Computed properties of Hf2HgN (P63/mmc)

Hf2HgN was modelled from Hf2AuN (P63/mmc; itself a constructed crystal) by replacing Au by Hg.

Method
Our DFT code relaxed the cell in r2SCAN, with our DFT code's soft PAW datasets, plane waves to 500 eV, Gaussian smearing of 0.1 eV. A copy was also relaxed with the hybrid HSE06 (our DFT code), PBEsol (our DFT code) and the machine-learned potential PET-MAD-S 1.6.

Computing times, on virtual CPUs of a shared AMD EPYC server
Method | k-points | One run
r2SCAN (our DFT code) | 13×13×3 | 51 s on 1 CPU
r2SCAN (VASP) | 13×13×3 | not given
PBEsol (our DFT code) | 13×13×3 | 25 s on 1 CPU
r2SCAN+rVV10 (VASP) | 13×13×3 | not given
HSE06 (our DFT code) | 11×11×3 | 39 s on 8 CPUs
HSE03+SOC (our DFT code) | 11×11×3 | 3.2 min on 16 CPUs
PET-MAD-S 1.6 | n/a | under 1 s on 1 CPU
One run is the wall time to compute the 8-atom cell from scratch, at fixed geometry with those k-points, plus any analysis of its bands, orbitals and charges, which differs between methods.

HSE06 tends to make a metal's bands too wide and its moments too large, so a GGA is often nearer to measurement. The density of states is a broadened average over interpolated bands, and can be 20% or more from the value at the Fermi level itself.

Properties
Property | r2SCAN | HSE06 | PBEsol | PET-MAD-S 1.6
Formation energy (eV/atom) | −1.078 | −1.044 | −1.114 | −1.041
Volume per atom (Å³) | 16.56 | 16.61 | 16.23 | 16.57
Bulk modulus (GPa) | 163 | 162 | 165 | 131
Density of states at E_F (states/eV per atom) | 0.32 | 0.25 | 0.35 | n/a
Shear modulus (GPa) | 89 | 94 | 89 | 70
Debye temperature from elasticity (K) | 323 | 332 | 322 | 287
Highest phonon at Γ (cm⁻¹) | n/a | 548 | 551 | 504

It has no band gap in r2SCAN, and the states at the Fermi level are mainly Hf d. It has none in HSE06 or HSE03+SOC either.

Stability
At 0 K, PBEsol finds no imaginary vibration at the zone centre.

Structure
The crystal is hexagonal (P63/mmc). Its primitive cell in extended XYZ format, in Å:
8
Lattice="3.2731 0 0 -1.6365 2.8346 0 0 0 14.278" pbc="T T T"
N 0 0 0
N 0 0 7.139
Hf 0 1.89 8.339
Hf 1.637 0.945 5.939
Hf 1.637 0.945 1.2
Hf 0 1.89 13.078
Hg 0 1.89 3.57
Hg 1.637 0.945 10.709